Relaxed structures: Y2AgNi3Ge4

In Y2AgNi3Ge4, one Y atom in 6 was replaced by La, Er or Hf. All runs used one cell of 30 atoms, in which the atoms and the lattice relaxed.

Y2AgNi3Ge4 (C222), relaxed in r2SCAN:
{"group": "C222", "cell": {"a": 5.793, "b": 5.828, "c": 9.85}, "sites": [["Ag", "2b", 0, 0.5, 0], ["Ge", "2c", 0, 0.5, 0.5], ["Ge", "2d", 0, 0, 0.5], ["Ge", "4k", 0.25, 0.25, 0.1484], ["Ni", "2a", 0, 0, 0], ["Ni", "4k", 0.25, 0.25, 0.3827], ["Y", "4k", 0.25, 0.25, 0.7416]]}

Y2AgNi3Ge4 (C222), relaxed in HSE06:
{"group": "C222", "cell": {"a": 5.799, "b": 5.838, "c": 9.803}, "sites": [["Ag", "2b", 0, 0.5, 0], ["Ge", "2c", 0, 0.5, 0.5], ["Ge", "2d", 0, 0, 0.5], ["Ge", "4k", 0.25, 0.25, 0.1488], ["Ni", "2a", 0, 0, 0], ["Ni", "4k", 0.25, 0.25, 0.3851], ["Y", "4k", 0.25, 0.25, 0.7424]]}

Y2AgNi3Ge4 (C222), relaxed in HISS:
{"group": "C222", "cell": {"a": 5.78, "b": 5.814, "c": 9.762}, "sites": [["Ag", "2b", 0, 0.5, 0], ["Ge", "2c", 0, 0.5, 0.5], ["Ge", "2d", 0, 0, 0.5], ["Ge", "4k", 0.25, 0.25, 0.149], ["Ni", "2a", 0, 0, 0], ["Ni", "4k", 0.25, 0.25, 0.3858], ["Y", "4k", 0.25, 0.25, 0.7425]]}

La substituting for Y in Y2AgNi3Ge4 (C222), 1 in 6, relaxed in r2SCAN:
30
Lattice="4.1492 4.1459 0 -8.261 4.1083 0 0 0 9.8557" pbc="T T T"
Ge 2.081 4.14 1.424
Ge -6.147 4.094 1.457
Ge -2.102 4.148 1.457
La 0.006 2.067 2.529
Y -4.118 6.197 2.558
Y 0.019 6.19 2.558
Ni -6.178 4.102 3.786
Ni -2.071 4.139 3.786
Ni 2.081 4.14 3.785
Ge -2.08 2.064 4.95
Ge -4.124 4.121 4.936
Ge 0.008 4.152 4.948
Ge -6.168 6.178 4.95
Ge -2.05 6.194 4.936
Ge -4.107 8.236 4.948
Ni -4.141 2.064 6.085
Ni 0.006 2.067 6.084
Ni -4.108 6.178 6.085
Y -6.196 4.116 7.31
Y -2.053 4.125 7.31
Y 2.081 4.14 7.322
Ge -4.145 2.066 8.384
Ge 0.006 2.067 8.408
Ge -4.103 6.176 8.384
Ag -2.09 2.079 9.834
Ni 0.002 4.155 9.827
Ag -6.159 6.163 9.834
Ni -4.102 8.233 9.827
Ni -4.124 4.121 9.851
Ag -2.05 6.194 9.85

La substituting for Y in Y2AgNi3Ge4 (C222), 1 in 6, relaxed in PBEsol:
30
Lattice="4.1185 4.115 0 -8.2029 4.081 0 0 0 9.788" pbc="T T T"
Ge -6.11 4.069 1.441
Ge -2.081 4.115 1.441
Ge 2.065 4.109 1.41
La 0.006 2.052 2.513
Y 0.017 6.148 2.538
Y -4.09 6.152 2.538
Ni -6.137 4.077 3.75
Ni -2.055 4.108 3.75
Ni 2.065 4.109 3.746
Ge -2.063 2.048 4.914
Ge -4.096 4.092 4.901
Ge 0.008 4.118 4.911
Ge -6.129 6.137 4.914
Ge -2.037 6.15 4.901
Ge -4.081 8.182 4.911
Ni -4.11 2.048 6.05
Ni 0.006 2.052 6.054
Ni -4.082 6.137 6.05
Y -6.152 4.088 7.261
Y -2.04 4.096 7.261
Y 2.065 4.109 7.274
Ge -4.116 2.051 8.333
Ge -4.076 6.134 8.333
Ge 0.006 2.052 8.359
Ag -2.074 2.062 9.767
Ni -4.096 4.092 9.781
Ni 0 4.122 9.765
Ag -6.117 6.123 9.767
Ag -2.037 6.15 9.784
Ni -4.073 8.177 9.765

La substituting for Y in Y2AgNi3Ge4 (C222), 1 in 6, relaxed in HSE06:
30
Lattice="4.1536 4.1504 0 -8.2666 4.1098 0 0 0 9.8169" pbc="T T T"
Ge 2.084 4.144 1.425
Ge -6.149 4.098 1.456
Ge -2.104 4.149 1.456
La 0.007 2.068 2.515
Y -4.12 6.204 2.538
Y 0.021 6.193 2.538
Ni -6.182 4.104 3.793
Ni -2.071 4.143 3.793
Ni 2.084 4.144 3.796
Ge -2.081 2.066 4.93
Ge -4.127 4.123 4.916
Ge 0.008 4.155 4.928
Ge -6.172 6.181 4.93
Ge -2.05 6.199 4.917
Ge -4.107 8.242 4.928
Ni -4.144 2.066 6.041
Ni 0.007 2.068 6.034
Ni -4.109 6.181 6.041
Y -6.201 4.118 7.289
Y -2.052 4.129 7.289
Y 2.084 4.144 7.3
Ge -4.148 2.068 8.348
Ge -4.105 6.179 8.348
Ge 0.007 2.068 8.368
Ag -2.088 2.077 9.795
Ni -4.127 4.123 9.813
Ni 0.005 4.157 9.785
Ag -6.166 6.17 9.795
Ag -2.05 6.199 9.814
Ni -4.105 8.24 9.785

La substituting for Y in Y2AgNi3Ge4 (C222), 1 in 6, relaxed in HISS:
30
Lattice="4.1378 4.1341 0 -8.2402 4.0987 0 0 0 9.7771" pbc="T T T"
Ge 2.075 4.128 1.42
Ge -6.125 4.086 1.452
Ge -2.104 4.135 1.452
La 0.006 2.061 2.504
Y -4.109 6.186 2.525
Y 0.018 6.169 2.525
Ni -6.161 4.091 3.786
Ni -2.067 4.13 3.786
Ni 2.075 4.128 3.792
Ge -2.078 2.061 4.911
Ge -4.114 4.11 4.896
Ge 0.005 4.143 4.909
Ge -6.151 6.16 4.911
Ge -2.045 6.178 4.898
Ge -4.095 8.212 4.909
Ni -4.132 2.062 6.011
Ni 0.006 2.061 5.999
Ni -4.097 6.159 6.011
Y -6.182 4.105 7.262
Y -2.046 4.116 7.262
Y 2.075 4.128 7.271
Ge -4.135 2.064 8.314
Ge 0.006 2.061 8.33
Ge -4.093 6.157 8.314
Ni 0.006 4.142 9.741
Ni -4.096 8.213 9.741
Ag -2.08 2.071 9.754
Ni -4.114 4.11 9.775
Ag -6.148 6.15 9.754
Ag -2.045 6.178 9.774

Hf substituting for Y in Y2AgNi3Ge4 (C222), 1 in 6, relaxed in r2SCAN:
30
Lattice="4.0953 4.0965 0 -8.157 4.0629 0 0 0 9.8243" pbc="T T T"
Ni -0.016 0.036 0.04
Ag -2.014 2.027 0.013
Ag 2.025 2.059 0.013
Ni 0.027 4.05 0.04
Ni -4.073 4.074 0.002
Ag -2.025 6.122 0.011
Ge -1.973 4.05 1.468
Ge -6.173 4.099 1.468
Ge 2.053 4.091 1.479
Y -4.084 2.055 2.528
Y -4.062 6.093 2.528
Hf 0.006 2.043 2.624
Ni -6.141 4.091 3.75
Ni -2.005 4.057 3.75
Ni 2.053 4.091 3.737
Ge -0.011 0.013 4.892
Ge -2.022 2.028 4.893
Ge 2.033 2.057 4.893
Ge -4.073 4.074 4.894
Ge 0.022 4.072 4.892
Ge -2.025 6.122 4.893
Ni 0.006 2.043 6.047
Ni -4.075 6.124 6.055
Ni 0.025 6.121 6.055
Y -6.106 4.063 7.282
Y -2.039 4.085 7.282
Y 2.053 4.091 7.274
Ge 0.006 2.043 8.342
Ge -4.076 6.131 8.374
Ge 0.026 6.114 8.374

Hf substituting for Y in Y2AgNi3Ge4 (C222), 1 in 6, relaxed in PBEsol:
30
Lattice="4.0702 4.0709 0 -8.1074 4.0379 0 0 0 9.7583" pbc="T T T"
Ni -0.014 0.033 0.036
Ag -2.003 2.014 0.013
Ag 2.014 2.046 0.013
Ni -4.048 4.049 0.006
Ni 0.025 4.027 0.036
Ag -2.013 6.084 0.01
Ge -1.971 4.029 1.451
Ge -6.125 4.069 1.451
Ge 2.041 4.065 1.463
Y -4.058 2.036 2.51
Y -4.039 6.062 2.51
Hf 0.005 2.03 2.58
Ni -1.995 4.033 3.718
Ni -6.101 4.065 3.718
Ni 2.041 4.065 3.71
Ge -0.008 0.011 4.862
Ge -2.012 2.017 4.863
Ge 2.023 2.043 4.863
Ge -4.048 4.049 4.861
Ge 0.019 4.049 4.862
Ge -2.013 6.084 4.861
Ni 0.005 2.03 6.015
Ni -4.048 6.084 6.025
Ni 0.022 6.085 6.025
Y -6.07 4.039 7.235
Y -2.026 4.059 7.235
Y 2.041 4.065 7.228
Ge 0.005 2.03 8.294
Ge -4.052 6.092 8.324
Ge 0.026 6.076 8.324

Hf substituting for Y in Y2AgNi3Ge4 (C222), 1 in 6, relaxed in HSE06:
30
Lattice="4.0997 4.0988 0 -8.1746 4.0741 0 0 0 9.7752" pbc="T T T"
Ni -0.017 0.038 0.042
Ag -2.022 2.035 0.011
Ag 2.031 2.056 0.011
Ni -4.083 4.082 0.002
Ni 0.025 4.052 0.042
Ag -2.033 6.132 0.012
Ge -6.197 4.109 1.467
Ge -1.97 4.055 1.467
Ge 2.054 4.095 1.472
Y -4.094 2.065 2.508
Y -4.072 6.1 2.508
Hf 0.004 2.045 2.586
Ni 2.054 4.095 3.734
Ni -6.153 4.099 3.756
Ni -2.013 4.065 3.756
Ge -0.013 0.016 4.865
Ge -2.025 2.031 4.868
Ge 2.033 2.06 4.868
Ge -4.083 4.082 4.874
Ge 0.021 4.075 4.865
Ge -2.033 6.132 4.873
Ni 0.004 2.045 5.999
Ni -4.089 6.139 6.002
Ni 0.023 6.124 6.002
Y 2.054 4.095 7.244
Y -6.118 4.073 7.252
Y -2.048 4.092 7.252
Ge 0.004 2.045 8.3
Ge -4.088 6.148 8.331
Ge 0.022 6.115 8.331

Hf substituting for Y in Y2AgNi3Ge4 (C222), 1 in 6, relaxed in HISS:
30
Lattice="4.0812 4.0802 0 -8.1455 4.0633 0 0 0 9.7341" pbc="T T T"
Ni -0.017 0.039 0.044
Ag -2.017 2.03 0.011
Ag 2.023 2.045 0.011
Ni 0.023 4.036 0.044
Ni -4.07 4.069 0.001
Ag -2.029 6.109 0.013
Ge -1.957 4.039 1.464
Ge -6.183 4.099 1.464
Ge 2.043 4.077 1.465
Y -4.08 2.063 2.496
Y -4.06 6.075 2.496
Hf 0.003 2.037 2.572
Ni -2.006 4.05 3.748
Ni -6.134 4.088 3.748
Ni 2.043 4.077 3.719
Ge -0.016 0.018 4.844
Ge -2.017 2.022 4.847
Ge 2.022 2.053 4.847
Ge 0.021 4.056 4.844
Ge -4.07 4.069 4.855
Ge -2.029 6.109 4.854
Ni 0.003 2.037 5.969
Ni -4.079 6.12 5.968
Ni 0.02 6.098 5.968
Y -6.095 4.061 7.224
Y -2.044 4.077 7.224
Y 2.043 4.077 7.215
Ge 0.003 2.037 8.264
Ge -4.077 6.13 8.295
Ge 0.018 6.088 8.295
